Relaxed surfaces of CsBeSi3P5 (C2/c)

Miller indices refer to the conventional cell with roughly a = 10.2 Å, b = 10.2 Å, c = 32.3 Å, beta = 94.5°. A slab's termination, or an adsorbate's site, needn't be the most stable one. Unless it was free, the lattice is the bulk crystal's, which may come from another functional.

A (021) slab (24 Be, 24 Cs, 120 P and 72 Si atoms), relaxed in r2SCAN+rVV10 with the first 106 atoms held:
240
Lattice="10.2195 0 0 2.5526 32.7629 0 0 0 31.5217" pbc="T T F"
Si 3.192 20.003 12.437
P 4.54 29.148 12.517
P 5.818 4.832 12.558
P 0.568 4.807 12.697
P 9.509 29.13 12.657
Si 7.025 13.957 12.777
Si 5.738 22.555 12.829
Si 10.865 22.551 12.851
P 12.134 31.64 12.982
Cs 7.023 31.813 13.008
P 3.191 7.531 13.054
P 8.304 7.506 13.053
Be 3.192 25.07 13.237
Be 8.302 25.07 13.237
P 5.749 9.847 13.419
P 10.856 9.871 13.426
Cs 7.024 18.327 13.466
P 1.915 18.501 13.493
Si 5.738 27.586 13.646
Si 10.865 27.589 13.624
Si 4.47 3.422 13.7
P 3.123 12.567 13.779
P 9.508 21.011 13.818
P 8.373 12.549 13.919
P 4.54 20.993 13.958
Si 3.192 30.138 14.037
Si 1.924 5.974 14.091
Si 7.017 5.971 14.113
P 5.747 15.059 14.244
Cs 10.857 15.233 14.271
P 1.913 23.713 14.318
P 7.026 23.689 14.311
Be 4.47 8.49 14.5
Be 9.58 8.49 14.5
Cs 0.639 1.746 14.729
P 4.471 26.029 14.683
P 9.578 26.053 14.684
P 5.747 1.92 14.755
Si 1.924 11.005 14.908
Si 7.017 11.008 14.886
Si 10.856 19.603 14.96
P 7.095 28.753 15.04
P 8.373 4.43 15.08
P 3.123 4.412 15.22
P 12.064 28.728 15.179
Si 4.471 13.557 15.3
Si 3.181 22.156 15.355
Si 8.313 22.153 15.372
P 4.469 31.242 15.505
Cs 9.579 31.416 15.532
P 0.637 7.108 15.573
P 5.749 7.132 15.58
Be 5.747 24.661 15.759
Be 10.857 24.683 15.763
P 3.191 9.448 15.946
P 8.304 9.473 15.947
Cs 4.47 17.929 15.989
P 9.579 18.102 16.017
Si 3.203 27.19 16.15
Si 7.025 3.022 16.223
Si 8.29 27.188 16.167
P 10.787 12.172 16.303
P 6.954 20.616 16.342
P 5.818 12.147 16.442
P 1.985 20.591 16.481
Si 4.482 5.575 16.617
Si 9.569 5.573 16.635
Si 5.747 29.741 16.561
P 3.193 14.661 16.767
Cs 8.302 14.834 16.795
P 4.468 23.29 16.837
P 9.581 23.315 16.838
Be 1.916 8.08 17.022
Be 7.025 8.102 17.025
P 7.023 25.631 17.204
P 12.136 25.655 17.211
Cs 3.193 1.347 17.252
P 8.303 1.521 17.28
Si 4.459 10.61 17.412
Si 9.592 10.607 17.43
Si 8.302 19.206 17.484
P 0.708 4.035 17.605
P 9.649 28.351 17.564
P 5.677 4.01 17.744
P 4.399 28.333 17.704
Si 1.916 13.16 17.824
Si 5.756 21.755 17.898
Si 10.848 21.758 17.876
P 7.025 30.843 18.029
P 3.195 6.71 18.1
P 8.301 6.734 18.101
Cs 12.133 31.017 18.056
Be 3.192 24.273 18.284
Be 8.302 24.273 18.285
P 5.746 9.074 18.473
P 10.859 9.05 18.467
Cs 1.915 17.53 18.513
P 7.025 17.704 18.54
Si 9.58 2.625 18.747
Si 5.756 26.792 18.671
Si 10.848 26.789 18.693
P 8.232 11.77 18.826
P 4.399 20.214 18.865
P 3.264 11.752 18.966
P 9.649 20.196 19.005
Si 8.302 29.341 19.085
Cs 5.667 13.946 7.401
Cs 2.03 21.054 7.578
P 5.988 10.55 8.222
P 10.266 11.1 8.454
P 7.268 20.07 8.476
Si 5.534 28.809 8.543
P 8.729 12.701 8.712
P 2.266 13.643 8.687
P 8.748 21.485 8.699
Si 8.907 30.512 8.838
P 4.957 22.454 8.92
Si 1.822 6.726 8.974
P 11.016 15.063 8.96
Be 3.169 25.745 8.999
P 12.046 24.291 9.107
Si 10.46 5.052 9.245
P 6.565 24.003 9.166
Cs 5.528 2.607 9.255
Si 10.276 28.715 9.323
Si 7.767 7.739 9.423
Be 9.507 9.343 9.577
Be 4.779 9.669 9.625
P 9.466 26.707 9.556
P 0.686 2.986 9.651
P 4.607 26.989 9.696
Si 7.032 11.558 9.815
P 8.337 5.507 9.909
P 7.185 29.35 9.864
P 3.347 5.308 10.013
Si 1.601 11.858 9.955
P 12.256 29.489 9.963
Si 5.708 20.623 10.076
Cs 4.049 32.344 10.068
P 9.7 32.02 10.341
P 5.734 7.941 10.43
Si 9.504 14.063 10.375
Si 8.071 22.833 10.426
Si 3.245 23.101 10.367
P 0.663 7.98 10.529
Cs 9.997 18.429 10.626
Be 10.859 25.401 10.61
P 4.321 19.027 10.737
Be 5.767 25.406 10.703
P 3.131 10.356 10.808
P 8.282 10.193 11.063
Si 8.32 27.881 11.127
Si 2.071 3.88 11.197
P 5.731 12.922 11.183
Si 3.169 27.948 11.173
P 1.878 21.462 11.269
P 8.189 15.429 11.527
Si 10.893 30.577 11.508
Si 4.507 6.396 11.58
Si 9.636 6.437 11.59
Cs 3.544 15.741 11.563
P 10.917 12.938 11.672
P 7.106 21.271 11.678
P 9.539 24.043 11.722
P 4.486 24.165 11.873
Cs 8.235 2.191 12.044
Be 1.938 8.938 11.957
Be 6.992 8.851 12.03
P 12.094 26.383 12.144
P 3.248 2.287 12.208
P 7.006 26.397 12.182
Si 4.478 11.425 12.339
Si 9.551 11.374 12.453
Si 1.85 5.232 19.083
Si 7.053 5.141 19.167
P 10.926 14.288 19.324
P 1.913 22.871 19.332
P 6.965 22.935 19.322
Be 9.534 7.75 19.506
Cs 5.672 14.465 19.53
Be 4.496 7.622 19.561
P 9.691 25.154 19.555
P 3.2 3.632 19.837
P 4.518 25.283 19.826
P 12.219 28.074 19.845
Si 7.044 10.196 19.924
Cs 6.193 0.801 20.009
P 0.509 1.138 19.991
Si 1.969 10.153 19.961
Si 5.825 18.872 20.025
Si 9.747 12.688 20.32
P 7.039 27.772 20.31
P 8.309 3.682 20.35
Si 3.203 21.383 20.445
Si 8.207 21.386 20.355
P 0.624 6.453 20.514
P 5.69 6.174 20.675
Be 10.858 23.87 20.725
P 9.457 30.258 20.804
Be 5.844 23.842 20.912
P 8.224 8.634 20.982
Cs 5.048 30.914 21.044
P 3.312 8.654 21.119
Si 8.497 26.085 21.13
Si 3.1 26.581 21.053
Si 1.794 2.518 21.152
P 4.357 17.568 21.177
Si 4.194 4.652 21.529
P 10.977 11.207 21.511
Cs 9.286 17.248 21.458
Si 10.857 28.676 21.493
P 5.798 11.162 21.636
P 7.017 19.956 21.61
Si 9.561 5.094 21.739
P 1.678 20.121 21.732
P 9.302 22.799 21.729
Be 2.192 6.976 21.78
P 8.429 13.648 21.881
P 4.302 22.692 21.918
Be 7.068 7.116 22.04
Si 5.311 8.979 22.197
Si 3.783 19.421 22.169
P 11.816 25.303 22.161
Si 7.934 11.585 22.264
Cs 2.877 13.851 22.28
P 7.633 24.276 22.257
P 3.299 1.503 22.565
Si 9.416 9.821 22.557
P 10.149 26.776 22.645
Be 2.392 23.381 22.698
P 4.838 2.853 22.777
P 1.038 3.891 22.825
P 3.717 27.92 22.787
Si 5.377 20.913 23.02
P 2.684 5.391 23.099
Si 11.074 21.82 23.115
P 12.41 29.303 23.054
P 8.474 6.16 23.272
Cs 8.163 2.846 24.284
Cs 6.878 26.991 24.288

A (11-1) slab (16 Be, 16 Cs, 80 P and 48 Si atoms), relaxed in r2SCAN+rVV10 with the first 62 atoms held:
160
Lattice="7.2263 0 0 -1.8081 32.8124 0 0 0 30.2305" pbc="T T F"
Si 0.001 12.131 12.454
Si 3.611 12.131 12.453
P -0.001 32.536 12.713
Cs 3.612 32.709 12.684
Si -0.001 20.817 12.844
Si 3.612 20.816 12.844
P 1.806 8.44 13.088
P 5.419 8.464 13.084
P 1.805 19.516 13.062
P 5.419 19.516 13.062
Si -0.015 7.107 13.311
Si 3.627 7.107 13.311
Si 1.792 28.689 13.359
Si 5.433 28.689 13.36
Cs -0.001 16.452 13.576
Cs 3.612 16.453 13.576
P -0.001 27.332 13.587
P 3.612 27.356 13.583
Cs 1.806 3.085 13.982
P 5.419 3.259 13.953
Si 1.807 23.66 14.185
Si 5.417 23.66 14.185
P 0.002 11.099 14.473
P 3.61 11.099 14.472
P -0.001 22.33 14.523
P 3.612 22.327 14.524
Be 1.806 9.918 14.67
Be 5.419 9.93 14.668
Si -0.001 31.535 14.713
P 1.906 30.339 14.913
P 5.319 30.339 14.913
P 0.099 6.053 15.317
P 3.513 6.053 15.317
Si 5.419 4.857 15.517
Be -0.001 26.463 15.562
Be 3.612 26.474 15.56
P 1.806 14.065 15.706
P 5.419 14.062 15.707
P 1.808 25.293 15.758
P 5.417 25.293 15.758
Si 0.001 12.732 16.045
Si 3.611 12.732 16.045
Cs 5.42 0.494 16.248
P 1.807 0.321 16.278
P 1.806 9.036 16.647
P 5.419 9.06 16.643
Cs 1.806 19.939 16.655
Cs 5.42 19.94 16.655
Si -0.015 7.703 16.871
Si 3.627 7.703 16.871
Si 1.791 29.285 16.92
Si 5.433 29.285 16.92
P -0.001 27.928 17.146
P 3.612 27.952 17.142
P -0.001 16.876 17.168
P 3.613 16.876 17.169
Si 1.806 15.577 17.386
Si 5.419 15.575 17.387
Cs 1.806 3.683 17.546
P 5.419 3.856 17.517
Si 1.807 24.261 17.777
Si 5.417 24.261 17.777
P -0.071 5.09 8.06
P 3.684 5.09 8.06
P 1.806 12.732 8.424
P 5.419 12.732 8.429
Cs 3.611 31.348 8.47
P 1.86 24.163 8.621
P 5.362 24.163 8.621
Be -0.002 25.028 8.9
Be 3.611 25.32 8.869
Si 5.42 4.163 8.978
P 3.611 27.509 9.015
P -0.002 30.061 8.991
Si 0.001 11.645 9.138
Si 3.611 11.645 9.138
P 1.806 7.917 9.377
P 5.419 8.006 9.392
Cs 1.805 18.734 9.514
Cs 5.42 18.733 9.515
Si -0.039 6.644 9.715
Si 3.651 6.644 9.715
Si 1.61 28.402 9.765
Si 5.612 28.402 9.765
P 0 15.662 9.901
P 3.612 15.662 9.901
P -0.002 26.841 9.979
Cs 1.807 2.631 10.077
Si 1.806 14.369 10.143
Si 5.419 14.369 10.142
P 5.42 2.636 10.514
Si 1.822 23.095 10.526
Si 5.402 23.095 10.526
P -0.001 21.721 10.724
P 3.612 21.697 10.737
P 0.006 10.435 10.974
P 3.606 10.435 10.974
Be 1.806 9.239 11.072
Be 5.419 9.286 11.092
Si -0.002 30.769 11.303
P 1.993 29.794 11.468
P 5.23 29.793 11.468
P 0.105 5.508 11.728
P 3.508 5.508 11.728
Si 5.42 4.341 12.014
Be -0.001 25.885 11.983
P 5.419 13.497 12.248
P 1.782 24.677 12.166
P 5.443 24.677 12.166
P 1.806 13.505 12.253
Be 3.612 25.701 12.274
Be 1.806 10.691 17.956
P -0.001 22.896 17.983
P 3.612 22.888 17.978
P -0.024 11.715 18.064
P 3.636 11.715 18.064
Be 5.419 10.507 18.248
Si -0.001 32.051 18.216
P 1.911 30.884 18.503
P 5.313 30.884 18.503
P 0.188 6.599 18.763
P 3.425 6.598 18.763
Si 5.42 5.623 18.928
Be -0.001 27.106 19.138
Be 3.612 27.153 19.158
P 1.813 25.958 19.256
P 5.412 25.958 19.256
P 1.807 14.695 19.494
P 5.42 14.671 19.506
P 1.807 0.943 19.716
Si 0.016 13.298 19.704
Si 3.597 13.297 19.705
Si -0.001 22.023 20.089
Si 3.612 22.024 20.087
Cs 5.42 0.949 20.153
P 5.42 9.551 20.251
P 1.806 20.73 20.329
P 5.419 20.73 20.33
Si -0.194 7.99 20.466
Si 3.808 7.99 20.465
Si 1.767 29.748 20.515
Si 5.457 29.748 20.516
Cs -0.001 17.659 20.715
Cs 3.613 17.658 20.717
P -0.001 28.386 20.838
P 3.612 28.475 20.853
Si 1.807 24.747 21.092
Si 5.417 24.747 21.092
P 5.42 6.331 21.239
P 1.807 8.883 21.216
Be 5.42 11.364 21.331
Si -0.002 32.229 21.252
Be 1.807 11.072 21.361
P 0.056 12.229 21.609
P 3.558 12.229 21.61
Cs 1.807 5.045 21.76
P -0.001 23.66 21.802
P 3.612 23.66 21.806
P 1.734 31.302 22.17
P 5.489 31.302 22.171

A (201) slab (24 Be, 24 Cs, 120 P and 72 Si atoms), relaxed in r2SCAN+rVV10 with the first 100 atoms held:
240
Lattice="10.2195 0 0 5.1097 33.2578 0 0 0 31.1766" pbc="T T F"
Si 10.867 11.68 12.436
Si 12.125 28.308 12.438
Si 5.739 11.675 12.458
Si 7.037 28.304 12.455
P 7.027 7.739 12.825
P 1.914 7.762 12.833
P 5.747 24.392 12.83
P 10.86 24.367 12.828
Si 3.193 14.19 13.042
Si 9.581 30.821 13.042
Si 0.638 3.615 13.162
Si 7.026 20.246 13.163
P 4.472 10.044 13.374
P 9.579 10.068 13.377
P 8.305 26.673 13.371
P 13.412 26.696 13.38
Si 3.182 6.131 13.749
Si 4.48 22.761 13.747
Si 8.314 6.127 13.766
Si 9.572 22.756 13.769
P 7.096 12.733 13.937
P 5.678 29.358 13.936
Cs 4.471 1.867 14.061
P 9.58 2.039 14.102
P 12.065 12.697 14.073
Cs 3.194 18.497 14.062
P 8.303 18.668 14.101
P 10.929 29.329 14.074
Be 5.748 8.598 14.343
Be 10.858 8.62 14.348
Be 7.026 25.238 14.345
Be 12.136 25.238 14.345
P 6.955 4.521 14.617
P 4.47 15.179 14.588
Cs 9.58 15.351 14.629
P 10.929 21.146 14.616
P 8.303 31.808 14.589
Cs 13.414 31.979 14.629
P 1.987 4.485 14.754
P 5.678 21.117 14.754
Si 3.204 11.091 14.924
Si 8.292 11.086 14.941
Si 4.48 27.715 14.944
Si 9.572 27.72 14.922
P 4.469 7.15 15.314
P 9.582 7.174 15.317
P 8.305 23.802 15.32
P 13.412 23.779 15.311
Si 5.748 13.603 15.528
Si 7.026 30.23 15.528
Si 8.303 3.028 15.649
Si 9.581 19.655 15.648
P 1.917 9.479 15.866
P 7.024 9.456 15.857
P 5.747 26.084 15.86
P 10.86 26.108 15.863
Si 10.849 5.543 16.233
Si 7.037 22.171 16.235
Si 5.757 5.538 16.255
Si 12.125 22.167 16.252
P 9.651 12.141 16.422
P 13.343 28.773 16.423
Cs 1.916 1.279 16.548
Cs 5.749 17.907 16.547
P 7.026 1.45 16.587
P 4.4 12.112 16.56
P 10.859 18.079 16.588
P 8.374 28.737 16.559
Be 3.193 8.02 16.831
Be 8.303 8.02 16.831
Be 4.471 24.638 16.829
Be 9.581 24.66 16.834
P 4.4 3.928 17.102
P 7.026 14.59 17.075
Cs 12.135 14.761 17.115
P 3.264 20.561 17.103
P 5.749 31.219 17.074
Cs 10.859 31.391 17.115
P 9.651 3.899 17.24
P 8.233 20.525 17.24
Si 5.757 10.502 17.408
Si 10.849 10.497 17.43
Si 7.015 27.131 17.41
Si 12.147 27.126 17.427
P 1.917 6.561 17.797
P 7.024 6.584 17.806
P 5.75 23.19 17.8
P 10.857 23.214 17.803
Si 8.303 13.012 18.014
Si 14.691 29.643 18.014
Si 5.748 2.437 18.134
Si 12.136 19.068 18.135
P 4.469 8.89 18.349
P 9.582 8.866 18.346
P 13.415 25.495 18.343
P 8.302 25.519 18.352
Si 3.204 4.949 18.739
Si 8.292 4.953 18.721
Si 4.463 21.578 18.741
Si 9.59 21.583 18.719
Cs 4.574 14.442 7.561
Cs 8.369 31.604 8.099
P 8.462 27.918 8.218
P 4.3 11.02 8.264
P 10.082 11.796 8.484
P 12.846 28.318 8.509
Cs 9.937 3.378 8.61
Si 3.35 7.349 8.688
Cs 8 19.957 8.655
Si 4.365 23.937 8.68
Si 4.803 5.54 8.839
Si 13.05 22.2 8.828
P 11.735 13.26 8.887
P 11.305 29.888 8.885
P 4.855 30.86 8.927
P 4.301 3.453 9.036
P 7.928 14.342 8.977
P 3.299 20.11 9.042
Si 7.437 8.121 9.134
Si 10.344 24.858 9.205
P 9.465 15.674 9.323
P 13.607 32.255 9.322
Be 5.7 9.965 9.426
P 6.939 5.901 9.517
P 10.922 22.608 9.533
Be 12.069 26.483 9.477
P 1.77 5.896 9.606
P 5.93 22.481 9.594
Be 7.356 26.835 9.565
Be 10.565 10.101 9.667
Si 3.217 11.967 9.878
Si 9.569 28.685 9.885
Si 8.552 12.427 10.078
Si 14.412 28.966 10.052
P 9.45 8.376 10.208
P 8.317 25.03 10.232
P 13.435 25.053 10.338
P 4.539 8.371 10.376
Si 2.962 4.283 10.649
Si 10.974 14.525 10.636
Si 4.689 20.915 10.631
Si 12.075 31.137 10.636
P 7.089 10.812 10.842
P 5.699 27.385 10.815
P 1.908 10.528 10.974
P 10.828 27.216 11.009
Cs 7.051 2.484 11.321
Si 5.696 6.708 11.316
Si 10.79 6.799 11.253
Cs 10.845 19.128 11.347
Si 7.085 23.399 11.269
Si 12.208 23.421 11.282
P 4.48 13.237 11.386
P 8.279 29.898 11.408
P 1.804 2.622 11.55
P 5.834 19.259 11.562
Be 8.277 9.276 11.846
P 9.528 13.334 11.844
Be 4.494 25.885 11.846
P 13.502 29.925 11.839
Be 3.22 9.158 11.898
P 12.274 15.772 11.917
Be 9.564 25.801 11.906
P 10.736 32.386 11.888
Cs 6.707 15.985 12.019
P 9.485 5.13 12.102
P 8.402 21.747 12.112
Cs 6.005 32.611 12.058
P 4.447 5.033 12.231
P 13.433 21.721 12.186
P 10.882 28.225 18.946
P 1.896 11.537 18.99
Cs 9.324 0.647 19.119
P 6.928 11.51 19.065
P 5.844 28.127 19.075
Cs 8.623 17.273 19.158
P 4.594 0.871 19.288
P 1.828 3.333 19.337
Be 10.835 7.372 19.331
Be 5.765 7.456 19.271
P 3.055 17.485 19.259
P 5.801 19.924 19.332
Be 7.052 23.982 19.331
Be 12.109 24.099 19.279
P 9.495 13.999 19.615
P 13.525 30.636 19.626
P 7.05 3.36 19.769
Cs 4.484 14.129 19.83
P 10.849 20.021 19.791
Si 3.121 9.837 19.895
Si 8.244 9.858 19.907
Si 4.539 26.459 19.923
Si 9.633 26.55 19.861
Cs 8.278 30.774 19.856
P 4.501 6.042 20.168
P 13.421 22.73 20.202
P 8.24 22.446 20.335
P 9.63 5.873 20.361
Si 3.254 2.12 20.541
Si 10.64 12.343 20.546
Si 4.355 18.733 20.541
Si 12.367 28.974 20.528
P 1.894 8.205 20.839
P 10.79 24.886 20.8
P 7.012 8.227 20.945
P 5.879 24.881 20.969
Si 0.917 4.291 21.124
Si 6.777 20.831 21.099
Si 5.76 4.573 21.292
Si 12.112 21.291 21.299
Be 4.764 23.157 21.509
Be 7.974 6.423 21.611
P 4.407 10.649 21.643
P 9.4 10.777 21.583
P 13.559 27.362 21.571
Be 3.26 6.775 21.7
P 8.39 27.356 21.66
Be 9.629 23.293 21.751
P 1.722 1.003 21.854
P 5.864 17.583 21.853
Si 4.985 8.4 21.971
Si 7.892 25.136 22.042
P 12.03 13.148 22.134
P 11.028 29.805 22.14
P 10.474 2.398 22.25
P 7.401 18.916 22.2
P 4.024 3.37 22.292
Si 2.279 11.058 22.349
P 3.594 19.998 22.29
Si 10.526 27.718 22.338
Si 10.965 9.321 22.497
Cs 7.329 13.301 22.521
Si 11.979 25.909 22.488
Cs 5.392 29.88 22.566
P 2.484 4.939 22.667
P 5.247 21.462 22.693
P 11.029 22.238 22.912
P 6.867 5.34 22.958
Cs 6.96 1.653 23.078
Cs 10.755 18.816 23.616

A (021) slab (24 Be, 24 Cs, 120 P and 72 Si atoms), relaxed in r2SCAN+rVV10 with the first 103 atoms held:
240
Lattice="10.2195 0 0 2.5526 32.7629 0 0 0 31.3381" pbc="T T F"
P 3.264 11.752 12.473
P 9.649 20.196 12.512
Si 7.034 5.177 12.645
Si 8.302 29.341 12.591
Si 1.907 5.174 12.667
P 10.857 14.262 12.798
Cs 5.748 14.436 12.825
P 1.916 22.892 12.865
P 7.023 22.916 12.872
Be 4.47 7.693 13.054
Be 9.58 7.693 13.054
P 9.581 25.232 13.237
P 4.468 25.256 13.238
Cs 5.749 0.949 13.282
P 0.638 1.123 13.309
Si 1.907 10.211 13.44
Si 7.034 10.208 13.462
Si 5.747 18.806 13.514
P 3.264 3.633 13.634
P 12.205 27.956 13.594
P 6.954 27.931 13.733
P 8.233 3.615 13.774
Si 9.58 12.76 13.854
Si 3.203 21.356 13.926
Si 8.29 21.359 13.909
P 0.64 6.335 14.134
P 5.746 6.311 14.127
P 9.579 30.445 14.058
Cs 4.469 30.619 14.086
Be 5.747 23.886 14.316
Be 10.856 23.864 14.313
P 3.195 8.676 14.501
P 8.301 8.651 14.5
Cs 9.58 17.132 14.543
P 4.469 17.305 14.571
Si 3.181 26.391 14.721
Si 8.313 26.393 14.703
Si 1.916 2.225 14.777
P 5.677 11.375 14.857
P 1.844 19.819 14.896
P 10.928 11.35 14.996
P 7.095 19.794 15.035
Si 10.857 28.944 15.115
Si 4.459 4.776 15.189
Si 9.592 4.778 15.171
P 8.303 13.864 15.321
Cs 3.192 14.037 15.349
P 4.471 22.518 15.392
P 9.578 22.493 15.391
Be 1.916 7.305 15.579
Be 7.025 7.283 15.575
Cs 8.303 0.55 15.806
P 3.194 0.724 15.833
P 12.132 24.834 15.758
P 7.026 24.858 15.765
Si 4.482 9.81 15.983
Si 9.569 9.813 15.966
Si 3.192 18.409 16.038
P 4.54 27.554 16.118
P 5.818 3.238 16.159
P 0.568 3.213 16.298
P 9.509 27.536 16.258
Si 7.025 12.363 16.378
Si 5.738 20.961 16.43
Si 10.865 20.958 16.452
P 12.134 30.046 16.583
Cs 7.023 30.22 16.609
P 3.191 5.937 16.655
P 8.304 5.913 16.654
Be 3.192 23.476 16.838
Be 8.302 23.476 16.838
P 5.749 8.253 17.02
P 10.856 8.277 17.027
Cs 7.024 16.733 17.067
P 1.915 16.907 17.094
Si 5.738 25.992 17.247
Si 10.865 25.995 17.225
Si 4.47 1.828 17.301
P 3.123 10.973 17.38
P 9.508 19.417 17.419
P 8.373 10.955 17.52
P 4.54 19.399 17.559
Si 3.192 28.544 17.638
Si 1.924 4.38 17.692
Si 7.017 4.377 17.714
P 5.747 13.465 17.845
Cs 10.857 13.639 17.872
P 1.913 22.119 17.919
P 7.026 22.095 17.912
Be 4.47 6.896 18.101
Be 9.58 6.896 18.101
Cs 0.639 0.153 18.33
P 4.471 24.435 18.284
P 9.578 24.46 18.285
P 5.747 0.326 18.356
Si 1.924 9.411 18.509
Si 7.017 9.415 18.487
Si 10.856 18.009 18.562
P 7.095 27.159 18.641
P 8.373 2.836 18.682
P 3.123 2.818 18.822
P 12.064 27.134 18.78
Si 4.471 11.963 18.901
Cs 0.83 5.017 7.029
Cs 9.728 29.11 7.042
P 9.405 25.807 8.068
P 5.535 2.744 8.242
P 4.98 26.585 8.235
Si 7.405 10.934 8.267
P 4.057 4.158 8.481
P 6.627 28.083 8.515
Si 4.001 13.031 8.626
P 2.833 29.12 8.556
P 7.809 5.107 8.715
Si 8.45 22.156 8.783
P 4.368 30.473 8.777
P 6.192 6.66 8.971
Cs 4.77 18.031 9.044
P 10.232 7.726 9.058
Si 2.537 11.316 9.136
Si 9.944 20.405 9.065
Si 2.35 22.997 9.141
Be 10.814 24.851 9.298
P 3.293 9.301 9.385
P 9.455 18.342 9.45
P 8.521 9.186 9.616
P 5.794 11.745 9.585
Be 5.471 25.001 9.554
Si 8.322 26.877 9.6
P 1.861 20.815 9.695
P 10.769 12.089 9.767
P 6.892 20.756 9.821
Si 3.468 27.32 9.807
Si 7.068 3.269 9.876
Cs 8.629 14.88 9.893
P 3.211 14.542 10.14
Si 4.688 5.483 10.236
Si 9.402 5.884 10.188
P 4.351 23.325 10.213
Si 5.868 29.453 10.189
Cs 2.682 1.109 10.327
Be 1.79 8.153 10.427
P 9.653 23.336 10.358
P 8.436 1.673 10.557
Be 6.995 7.988 10.556
P 12.191 25.797 10.663
P 7.038 25.518 10.823
Si 4.48 10.496 10.925
P 0.671 4.23 10.987
Si 9.655 10.546 11.021
Si 8.132 19.286 11.015
P 9.574 28.288 10.988
Si 1.899 13.19 11.322
Cs 11.722 31.152 11.35
Si 5.69 21.823 11.369
Si 10.835 21.773 11.413
P 7.153 30.83 11.352
P 5.661 3.915 11.474
P 3.166 6.691 11.489
P 4.462 28.336 11.501
P 8.215 6.801 11.774
Cs 1.986 17.535 11.807
Be 8.346 24.22 11.833
Be 3.165 24.347 11.776
P 5.768 9.02 12.002
P 10.913 9.021 12.032
P 6.961 17.681 12.016
Si 9.612 2.697 12.178
Si 10.827 26.827 12.171
P 8.229 11.763 12.298
P 4.378 20.234 12.34
Si 5.811 26.736 12.255
Si 8.332 20.593 18.886
Si 3.187 20.541 18.999
P 4.407 29.685 19.131
P 0.645 5.498 19.151
P 5.784 5.574 19.204
Be 10.891 23.117 19.308
Cs 9.652 29.824 19.299
P 3.17 7.807 19.445
Be 5.726 23.03 19.383
P 8.324 7.925 19.579
P 10.783 10.685 19.687
P 6.968 19.028 19.666
Si 8.248 25.533 19.749
Si 6.915 1.495 19.83
Cs 4.056 16.164 19.813
P 9.694 16.536 19.809
Si 3.158 25.57 19.756
P 5.76 10.492 20.07
Si 5.593 28.097 20.137
Si 4.501 3.997 20.209
Si 9.564 4.002 20.246
P 1.935 19.043 20.155
P 9.603 21.773 20.275
Be 1.945 6.483 20.541
P 4.534 21.609 20.531
Be 7.034 6.604 20.708
P 3.348 12.838 20.686
Cs 7.876 13.558 20.728
P 7.004 23.99 20.812
Si 9.685 9.182 20.894
P 1.93 24.029 20.909
P 8.274 0.123 21.003
Si 4.403 8.823 20.994
Si 8.376 17.898 20.965
Si 1.923 11.256 21.346
P 4.329 26.654 21.319
Cs 6.064 32.583 21.284
P 5.714 2.559 21.41
Si 6.061 20.103 21.385
P 9.55 26.469 21.424
P 0.684 2.582 21.518
Si 10.849 20.405 21.521
P 3.138 5.066 21.656
P 8.442 5.298 21.708
Be 2.884 22.299 21.71
P 6.968 29.018 21.678
Be 8.376 22.622 21.76
Si 10.115 24.23 21.916
Si 8.814 1.972 22.001
P 0.96 7.863 21.977
Si 7.429 26.951 22.079
Cs 12.349 29.233 22.065
P 5.909 7.736 22.234
Be 4.594 6.26 22.361
P 6.849 16.887 22.356
Si 5.865 25.262 22.364
P 2.626 9.343 22.488
Be 10.327 5.934 22.559
P 9.013 10.548 22.595
P 5.378 18.309 22.629
P 9.155 19.262 22.624
Si 7.297 3.563 22.823
P 10.565 11.904 22.871
P 7.617 20.866 22.883
Si 1.453 4.184 22.975
P 1.668 21.426 23.112
Cs 5.529 11 23.702
Cs 1.999 18.056 23.98
